Relaxed structures: amorphous Ni61Zr39

A learned potential made each cell by melting and quenching, and DFT then relaxed it at 0 K.

A cell of the glass, with its volume free (Ni61Zr39), relaxed in r2SCAN:
100
Lattice="11.4591 0 0 0 11.4591 0 0 0 11.4591" pbc="T T T"
Zr 2.326 2.761 0.129
Zr 5.514 10.86 0.137
Ni 5.144 7.805 0.208
Ni 7.64 8.756 0.264
Ni 6.586 3.752 0.585
Ni 10.232 0.23 0.699
Zr 1.449 11.332 0.815
Zr 0.433 7.51 1.217
Ni 7.722 11.058 1.266
Ni 9.21 7.009 1.449
Ni 3.811 1.018 1.574
Ni 1.662 4.708 1.568
Ni 3.658 9.686 1.637
Ni 4.338 3.456 1.771
Zr 10.749 2.565 1.878
Ni 10.763 5.167 1.903
Ni 5.502 5.655 1.853
Zr 9.674 9.56 1.982
Zr 3.375 7.099 2.074
Zr 6.352 8.49 2.328
Zr 8.089 4.755 2.399
Zr 6.713 1.669 2.646
Ni 1.788 2.114 2.643
Ni 1.569 9.159 2.79
Ni 5.29 10.982 2.77
Ni 9.21 0.69 2.945
Ni 0.047 11.285 2.948
Ni 1.166 6.263 3.335
Ni 7.566 10.443 3.503
Ni 5.871 3.901 3.592
Ni 11.011 8.343 3.691
Zr 2.702 11.275 3.807
Ni 0.478 3.881 3.912
Zr 3 4.325 3.853
Ni 8.495 7.758 3.867
Ni 4.393 1.916 3.974
Ni 4.21 8.906 4.021
Ni 8.804 2.933 4.084
Zr 10.174 5.895 4.267
Zr 5.686 6.292 4.386
Zr 10.96 1.538 4.84
Ni 6.611 8.618 4.935
Ni 2.136 2.126 5.031
Ni 7.795 4.952 5.011
Ni 8.046 0.765 5.08
Zr 1.997 7.951 5.147
Ni 0.473 10.22 5.119
Zr 5.635 10.964 5.241
Zr 9.237 9.956 5.358
Ni 0.952 5.718 5.747
Zr 6.439 2.714 5.85
Ni 10.539 7.806 5.939
Ni 10.431 4.002 6.001
Ni 3.497 5.758 6.015
Ni 4.038 3.456 6.135
Ni 3.15 10.08 6.073
Ni 3.912 1.096 6.282
Ni 8.881 2.366 6.52
Ni 5.872 5.151 6.602
Zr 7.995 7.165 6.704
Zr 4.771 7.899 6.813
Zr 1.415 3.572 6.903
Ni 10.359 0.234 7.007
Ni 6.855 9.676 7.043
Zr 1.548 0.384 7.064
Ni 8.268 4.558 7.305
Zr 10.708 5.981 7.707
Zr 0.197 9.171 7.681
Zr 7.837 0.447 7.995
Ni 2.731 8.837 8.129
Ni 9.097 9.59 8.091
Ni 4.316 4.896 8.244
Zr 2.217 6.373 8.316
Zr 4.452 10.81 8.273
Zr 3.876 2.409 8.672
Zr 10.068 3.031 8.651
Ni 6.458 6.137 8.71
Ni 1.402 1.63 9.335
Zr 6.833 3.573 9.256
Ni 4.412 7.24 9.344
Zr 6.576 8.76 9.332
Ni 1.591 4.06 9.426
Ni 8.839 5.617 9.354
Ni 1.64 10.666 9.438
Zr 10.619 0.03 9.602
Ni 5.963 0.952 9.584
Ni 0.633 7.671 9.827
Zr 9.638 8.094 10.216
Ni 8.271 10.602 10.365
Ni 3.419 0.481 10.513
Zr 11.243 5.178 10.785
Zr 2.924 8.856 10.753
Ni 11.135 2.388 10.865
Zr 4.369 5.04 10.912
Ni 2.186 6.233 11.102
Ni 0.016 9.627 11.103
Zr 8.274 1.649 11.202
Ni 4.965 2.299 11.205
Ni 9.019 4.034 11.347
Zr 7.288 6.214 11.269

A cell of the glass, with its volume free (Ni61Zr39), relaxed in r2SCAN:
100
Lattice="11.428 0 0 0 11.428 0 0 0 11.428" pbc="T T T"
Zr 6.366 3.911 0.005
Ni 3.778 3.396 0.086
Ni 8.51 5.847 0.291
Ni 10.395 10.887 0.338
Zr 5.791 10.545 0.366
Ni 3.225 10.231 0.533
Ni 3.871 5.881 0.627
Zr 2.084 7.759 0.588
Zr 8.237 1.14 0.665
Ni 10.974 6.354 1.033
Zr 6.296 7.135 1.055
Ni 5.517 1.733 1.225
Ni 8.12 9.459 1.186
Zr 3.015 1.455 1.416
Ni 10.867 8.825 1.493
Zr 11.391 1.591 1.637
Zr 9.398 3.964 1.577
Zr 1.318 4.643 1.605
Ni 4.333 8.584 1.916
Zr 1.377 10.311 2.227
Zr 4.314 4.353 2.511
Ni 7.203 5.227 2.509
Ni 6.947 0.316 2.62
Zr 9.125 7.201 2.62
Ni 4.491 10.955 2.654
Ni 7.055 2.85 2.816
Ni 3.111 6.632 2.865
Ni 0.942 7.675 2.939
Zr 9.593 10.536 3.005
Ni 9.279 1.8 3.189
Ni 5.435 6.978 3.494
Zr 6.589 9.34 3.456
Ni 2.342 2.622 3.631
Ni 11.321 3.332 3.652
Ni 11.002 5.728 3.658
Ni 0.018 0.586 4.015
Zr 4.894 1.796 4.024
Ni 2.549 0.249 4.114
Ni 1.894 4.927 4.079
Zr 3.547 8.898 4.284
Ni 10.551 8.397 4.377
Zr 9.004 4.181 4.549
Ni 7.617 6.653 4.529
Ni 1.006 9.694 4.704
Zr 5.984 4.72 4.897
Zr 7.613 0.62 5.059
Ni 3.869 6.243 5.194
Ni 8.401 9.109 5.248
Ni 4.9 10.975 5.157
Zr 1.322 7.069 5.435
Ni 9.731 1.757 5.616
Zr 0.818 2.087 5.844
Ni 0.053 4.677 5.873
Ni 3.35 1.654 6.108
Zr 9.643 6.829 6.149
Ni 7.498 2.845 6.244
Zr 6.053 7.8 6.159
Zr 10.373 10.528 6.201
Zr 2.802 4.185 6.307
Zr 2.369 10.751 6.546
Ni 6.858 10.401 6.7
Ni 5.227 3.224 6.8
Ni 7.504 5.386 6.753
Ni 3.227 7.848 7.053
Ni 4.656 9.754 7.187
Zr 9.651 3.734 7.582
Zr 5.233 0.94 7.716
Ni 10.919 1.157 7.716
Zr 4.835 5.615 7.86
Ni 0.942 5.899 7.858
Zr 0.633 8.521 8.201
Zr 8.247 8.951 8.181
Zr 8.267 0.86 8.274
Ni 0.706 3.505 8.275
Ni 6.979 3.495 8.495
Ni 10.104 6.723 8.602
Ni 5.392 8.026 8.685
Ni 0.999 11.039 8.703
Zr 2.418 1.811 8.903
Ni 10.199 10.422 9.063
Ni 6.126 10.451 9.12
Ni 4.656 3.311 9.246
Zr 7.725 5.944 9.312
Ni 2.963 7.312 9.32
Zr 3.361 9.99 9.463
Zr 2.518 4.935 9.905
Ni 6.511 1.553 10.127
Zr 10.671 1.572 10.107
Ni 5.234 6.085 10.208
Ni 0.656 6.901 10.168
Ni 8.592 3.232 10.268
Zr 10.751 4.804 10.333
Ni 7.001 8.386 10.405
Ni 8.212 10.6 10.389
Ni 4.271 0.933 10.479
Ni 0.745 9.564 10.683
Zr 9.759 8.221 10.778
Ni 4.514 8.245 10.94
Ni 1.221 2.922 11.029
Ni 1.456 0.341 11.09

A cell of the glass, with its volume free (Ni61Zr39), relaxed in r2SCAN:
100
Lattice="11.4483 0 0 0 11.4483 0 0 0 11.4483" pbc="T T T"
Ni 9.792 3.224 0.166
Ni 4.954 9.278 0.256
Ni 7.449 2.19 0.357
Zr 9.039 0.362 0.596
Ni 11.31 8.482 0.629
Ni 11.437 1.549 1.025
Ni 3.269 5.004 1.002
Zr 9.672 6.388 1.034
Zr 5.421 3.665 1.083
Zr 5.723 0.275 1.217
Zr 1.33 6.591 1.436
Ni 3.353 10.919 1.387
Ni 6.787 5.989 1.466
Zr 7.322 8.672 1.566
Ni 8.068 4.055 1.717
Zr 2.582 2.113 1.88
Zr 4.38 7.338 1.946
Ni 9.743 9.652 1.973
Zr 0.722 10.77 2.217
Zr 10.422 3.43 2.596
Ni 2.486 8.91 2.566
Ni 1.448 4.318 2.701
Ni 5.158 9.665 2.803
Ni 7.802 10.766 3.029
Ni 10.001 0.667 3.101
Ni 4.823 2.104 3.14
Ni 11.33 8.265 3.111
Zr 7.548 1.934 3.191
Ni 10.919 5.88 3.405
Ni 0.775 1.894 3.584
Ni 6.211 4.231 3.605
Ni 6.307 7.013 3.59
Ni 8.878 7.894 3.571
Zr 3.808 4.896 3.669
Ni 1.844 6.672 3.885
Zr 8.308 5.417 4.033
Zr 3.444 11.317 4.144
Ni 5.903 0.149 4.419
Ni 2.778 2.718 4.503
Ni 4.104 7.962 4.477
Zr 9.979 10.087 4.791
Ni 0.641 0.005 4.877
Zr 6.77 9.122 4.919
Zr 1.576 8.84 5.008
Ni 8.207 0.371 5.348
Zr 10.326 1.986 5.381
Zr 1.121 4.617 5.366
Ni 7.854 3.016 5.549
Zr 5.257 2.495 5.642
Ni 10.082 4.557 5.554
Zr 10.557 7.161 5.717
Zr 5.549 6.214 5.965
Ni 2.837 6.636 6.118
Ni 8.047 6.931 6.238
Ni 3.586 4.309 6.462
Ni 1.943 10.632 6.62
Ni 4.183 0.244 6.684
Zr 1.997 1.803 6.784
Zr 4.097 9.097 6.92
Ni 8.639 9.225 6.941
Ni 11.212 0.41 7.202
Ni 11.185 9.353 7.191
Zr 6.665 11.324 7.267
Ni 8.995 1.507 7.428
Ni 11.218 3.176 7.501
Ni 6.457 8.424 7.502
Zr 8.629 4.332 7.584
Ni 11.143 5.582 7.661
Ni 6.794 2.316 7.948
Ni 4.156 2.223 8.222
Ni 4.12 6.568 8.17
Zr 1.471 7.591 8.196
Zr 5.398 4.332 8.435
Zr 2.017 4.535 8.502
Ni 6.915 6.353 8.531
Zr 9.424 7.343 8.82
Zr 9.457 10.726 8.837
Zr 1.336 10.782 8.975
Ni 3.994 8.645 9.442
Ni 2.159 2.068 9.554
Ni 8.542 2.301 9.634
Zr 4.339 11.372 9.571
Zr 11.043 1.799 9.719
Ni 10.283 4.565 9.684
Ni 11.278 8.864 9.753
Ni 7.057 0.458 9.886
Zr 6.775 9.346 9.9
Ni 5.79 2.464 10.171
Ni 0.184 6.446 10.346
Ni 3.695 3.841 10.371
Ni 2.68 6.267 10.397
Zr 7.804 4.582 10.55
Zr 5.177 6.54 10.655
Ni 7.724 7.139 10.906
Ni 9.201 9.102 11.041
Ni 11.111 10.754 11.136
Zr 2.297 9.003 11.215
Ni 1.796 0.397 11.281
Ni 3.858 1.639 11.296
Zr 0.954 3.999 11.355

A cell of the glass, with its volume free (Ni61Zr39), relaxed in r2SCAN:
100
Lattice="11.4415 0 0 0 11.4415 0 0 0 11.4415" pbc="T T T"
Zr 7.027 3.645 0.07
Ni 3.925 7.174 0.07
Ni 0.697 8.882 0.134
Ni 2.538 2.513 0.298
Zr 0.715 0.213 0.408
Ni 9.281 2.424 0.71
Ni 10.413 4.793 0.738
Zr 4.108 4.683 1.122
Ni 10.395 7.484 1.125
Ni 5.164 10.893 1.133
Ni 4.992 2.069 1.178
Zr 6.091 8.371 1.157
Zr 1.575 6.681 1.267
Zr 7.438 0.477 1.382
Ni 1.308 4.22 1.518
Zr 2.943 9.483 1.504
Ni 3.1 0.573 1.687
Ni 10.003 0.106 1.868
Ni 8.503 9.284 1.89
Ni 6.386 5.593 2.144
Ni 8.634 4.322 2.321
Ni 8.262 6.964 2.386
Zr 11.031 2.53 2.478
Ni 4.051 7.291 2.561
Zr 11.197 9.385 2.723
Zr 2.753 2.619 3.144
Ni 1.027 0.316 3.186
Ni 8.698 1.818 3.232
Zr 6.497 3.172 3.162
Ni 2.537 5.472 3.25
Zr 10.565 6.05 3.293
Ni 5.024 1.038 3.38
Ni 1.793 7.849 3.563
Zr 5.977 10.163 3.743
Ni 8.474 10.835 3.686
Ni 6.146 7.546 3.845
Ni 3.247 10.911 3.843
Ni 0.683 4.324 3.947
Zr 4.718 5.396 4.299
Ni 7.661 5.58 4.255
Zr 8.518 8.291 4.519
Zr 10.512 0.207 4.944
Ni 0.418 2.335 5.028
Zr 9.317 3.64 5.008
Ni 11.274 7.928 4.995
Zr 3.762 8.565 5.014
Ni 1.251 9.875 5.005
Zr 7.409 1.099 5.474
Ni 2.389 3.622 5.588
Zr 1.749 6.214 5.709
Zr 4.681 2.54 5.752
Ni 9.644 6.316 5.769
Ni 4.882 11.293 5.822
Zr 2.209 0.714 5.876
Ni 6.812 3.861 5.902
Ni 7.942 10.136 6.14
Ni 0.014 4.452 6.284
Zr 6.409 6.38 6.565
Ni 5.878 8.998 6.561
Ni 4.14 4.961 6.8
Zr 10.364 9.165 6.976
Ni 1.677 8.454 7.058
Ni 8.564 2.53 7.324
Ni 3.991 7.389 7.347
Ni 8.129 7.912 7.279
Ni 9.307 0.253 7.401
Ni 0.861 10.762 7.444
Zr 11.12 2.094 7.615
Ni 11.312 6.743 7.573
Zr 3.618 10.074 7.813
Zr 9.239 5.101 7.863
Ni 4.316 1.259 7.996
Ni 2.164 5.882 8.173
Zr 6.49 11.314 8.216
Zr 2.709 3.261 8.333
Zr 6.431 3.174 8.434
Ni 0.354 4.449 8.628
Ni 8.53 9.916 8.822
Ni 1.779 0.981 8.887
Ni 7.223 5.759 9.159
Ni 9.301 7.576 9.223
Zr 6.279 8.262 9.245
Ni 0.063 8.84 9.169
Zr 4.571 5.574 9.302
Ni 11.066 11.316 9.373
Zr 2.502 7.909 9.653
Zr 8.909 1.154 9.907
Ni 1.846 10.292 9.945
Ni 9.248 3.883 10.036
Zr 11.333 6.351 10.201
Ni 4.489 3.172 10.365
Zr 3.794 0.581 10.53
Ni 6.245 1.378 10.49
Ni 4.44 9.565 10.508
Ni 2.275 4.924 10.595
Zr 0.227 3.033 10.709
Ni 6.914 10.388 10.766
Zr 9.626 9.606 11.098
Ni 6.053 6.172 11.259
Zr 8.492 6.37 11.355

A cell of the glass, with its volume free (Ni61Zr39), relaxed in r2SCAN:
100
Lattice="11.4505 0 0 0 11.4505 0 0 0 11.4505" pbc="T T T"
Zr 6.51 9.793 0.004
Ni 8.041 0.269 0.084
Ni 5.777 3.773 0.231
Zr 10.518 9.934 0.41
Ni 11.345 7.227 0.471
Ni 9.455 2.526 0.614
Ni 4.484 8.527 0.692
Ni 0.482 2.529 0.927
Ni 2.899 3.148 0.921
Zr 2.07 9.385 0.924
Ni 10.589 4.754 1.001
Ni 7.582 6.565 1.271
Ni 8.481 8.814 1.487
Ni 2.848 0.792 1.614
Zr 3.926 5.533 1.739
Zr 7.238 2.063 1.817
Ni 1.758 6.97 1.819
Ni 9.569 0.453 1.898
Ni 8.576 4.349 2.347
Ni 6.211 4.822 2.278
Ni 7.351 10.74 2.402
Zr 4.742 10.876 2.503
Zr 0.571 0.166 2.736
Zr 9.865 6.823 2.689
Zr 6.039 7.94 2.689
Ni 3.454 8.36 2.835
Ni 1.751 2.517 3.014
Ni 10.349 9.559 2.977
Zr 4.387 2.639 3.142
Zr 1.038 4.981 3.088
Zr 10.287 2.665 3.202
Ni 7.599 5.986 3.81
Ni 2.541 10.532 3.836
Ni 8.165 8.556 3.914
Zr 1.017 8.38 3.984
Ni 6.443 1.066 4.096
Ni 7.034 3.508 4.137
Ni 2.933 6.398 4.068
Zr 8.979 11.259 4.361
Ni 9.463 4.612 4.591
Ni 6.343 10.142 4.588
Zr 5.137 5.269 4.765
Ni 2.943 3.942 4.93
Ni 0.547 3.575 5.015
Ni 11.198 6.308 5.189
Ni 6.366 7.491 5.25
Zr 4.068 8.775 5.231
Ni 0.259 10.728 5.186
Ni 4.471 0.092 5.306
Zr 2.181 1.402 5.308
Ni 10.073 8.763 5.279
Ni 8.594 2.277 5.393
Ni 10.83 1.487 5.712
Ni 5.034 2.556 5.74
Zr 8.835 6.559 6.074
Ni 2.401 10.402 6.424
Zr 1.875 5.99 6.492
Zr 7.61 9.218 6.543
Zr 6.767 0.713 6.702
Zr 7.094 3.901 6.847
Ni 9.717 10.844 6.791
Zr 10.528 3.958 6.909
Zr 0.307 8.87 7.056
Ni 5.22 9.946 7.218
Ni 1.407 2.851 7.305
Ni 2.869 8.223 7.458
Zr 5.431 6.814 7.557
Ni 9.237 1.768 7.776
Zr 3.78 3.847 7.756
Ni 10.826 6.397 7.854
Zr 0.257 0.633 7.983
Zr 3.641 0.534 8.1
Ni 9.386 8.422 8.125
Ni 5.574 2.214 8.352
Ni 7.754 6.472 8.626
Ni 8.806 4.412 8.674
Ni 1.174 4.851 8.732
Ni 3.354 6.27 8.893
Ni 6.812 8.732 9.03
Ni 1.957 10.158 8.971
Zr 8.631 10.779 9.129
Ni 6.196 4.497 9.253
Ni 5.976 11.32 9.318
Ni 11.028 9.919 9.421
Zr 4.183 8.981 9.464
Ni 2.182 2.715 9.647
Zr 1.054 7.587 9.624
Zr 7.623 2.182 9.807
Zr 10.854 3.105 9.899
Ni 10.586 5.667 10.062
Ni 3.873 4.576 10.478
Zr 8.985 7.674 10.548
Ni 10.236 0.756 10.551
Zr 5.76 6.577 10.752
Zr 1.455 0.596 10.852
Zr 4.567 1.794 10.939
Ni 3.067 6.979 11.124
Ni 3.889 10.857 11.1
Zr 8.231 4.691 11.236
Zr 1.44 4.918 11.304

A cell of the glass, with its volume free (Ni61Zr39), relaxed in r2SCAN:
100
Lattice="11.4496 0 0 0 11.4496 0 0 0 11.4496" pbc="T T T"
Ni 10.014 3.863 0.158
Ni 1.864 8.221 0.279
Ni 0.669 10.461 0.334
Ni 8.016 2.428 0.408
Ni 3.295 5.828 0.385
Zr 10.441 1.049 0.568
Zr 5.019 2.581 0.643
Zr 8.961 9.616 1.001
Ni 4.538 0.115 1.18
Zr 9.307 6.561 1.232
Ni 0.653 2.815 1.319
Zr 7.094 0.356 1.77
Ni 6.907 7.897 1.823
Zr 3.918 7.681 1.915
Ni 8.232 4.538 2.141
Ni 11.118 4.888 2.083
Zr 5.787 5.363 2.153
Zr 2.586 10.254 2.271
Ni 11.273 9.878 2.431
Ni 2.952 1.796 2.454
Ni 6.715 2.721 2.524
Zr 2.366 4.553 2.476
Zr 0.668 7.497 2.574
Ni 5.314 9.791 2.606
Zr 9.424 2.554 3.013
Ni 9.4 11.367 2.974
Ni 9.56 8.18 3.157
Zr 0.58 0.828 3.272
Ni 4.563 3.489 3.528
Ni 7.563 6.425 3.847
Ni 0.353 3.352 3.856
Ni 5.514 7.599 3.938
Zr 5.111 0.94 4.07
Zr 7.351 9.616 4.096
Ni 2.599 7.479 4.179
Zr 9.904 5.484 4.266
Ni 7.779 1.06 4.367
Ni 2.642 0.176 4.553
Ni 1.363 9.557 4.71
Zr 6.915 3.824 4.792
Ni 1.38 5.427 4.782
Zr 10.382 10.099 5.03
Zr 2.645 2.748 5.106
Zr 4.177 5.625 5.132
Ni 11.426 7.523 5.059
Zr 4.11 9.42 5.09
Ni 10.432 1.339 5.261
Ni 8.93 7.768 5.337
Ni 9.156 3.265 5.874
Ni 6.155 10.776 6.147
Ni 4.795 3.048 6.293
Ni 7.971 5.481 6.38
Zr 0.142 3.823 6.455
Ni 3.883 0.595 6.553
Zr 6.674 7.799 6.57
Ni 8.502 9.67 6.707
Zr 1.073 0.386 6.772
Zr 8.198 0.906 6.891
Zr 1.719 7.063 6.906
Ni 2.37 9.589 7.031
Ni 2.695 4.554 7.071
Ni 11.3 9.037 7.127
Zr 10.097 6.666 7.248
Ni 4.185 7.527 7.201
Ni 6.944 3.166 7.312
Ni 10.511 1.932 7.718
Ni 5.81 1.066 7.942
Ni 10.176 11.024 7.943
Zr 5.578 5.236 8.178
Zr 4.541 10.092 8.311
Ni 6.988 10.206 8.407
Zr 9.02 4.031 8.518
Ni 0.464 5.227 8.538
Ni 7.843 6.432 8.688
Zr 3.833 2.634 8.785
Ni 2.689 0.319 8.862
Ni 6.011 7.926 9.108
Ni 0.287 7.462 9.209
Zr 9.122 8.79 9.193
Ni 2.655 4.97 9.434
Zr 1.114 9.72 9.361
Ni 0.283 0.715 9.459
Ni 6.444 2.787 9.687
Ni 9.504 1.894 9.842
Zr 0.509 3.105 9.819
Zr 3.424 7.412 9.777
Ni 9.83 6.145 10.06
Zr 7.547 0.373 10.155
Ni 4.849 0.548 10.251
Ni 10.058 10.759 10.316
Ni 4.778 4.578 10.566
Ni 7.733 7.508 10.913
Ni 3.311 10.05 10.888
Zr 7.403 4.833 10.969
Zr 0.719 5.815 11.266
Ni 5.516 6.798 11.322
Zr 5.813 9.447 11.299
Zr 2.282 0.978 11.386
Ni 2.634 3.536 11.396
Ni 10.899 8.32 11.368
